Relaxed crystal structures

BaY2ZnO5 (I4/mcm), relaxed in r2SCAN:
{"group": "I4/mcm", "cell": {"a": 6.537, "c": 11.437}, "sites": [["Ba", "4a", 0, 0, 0.25], ["Y", "8h", 0.1743, 0.6743, 0], ["Zn", "4b", 0, 0.5, 0.25], ["O", "4c", 0, 0, 0], ["O", "16l", 0.1444, 0.6444, 0.3731]]}
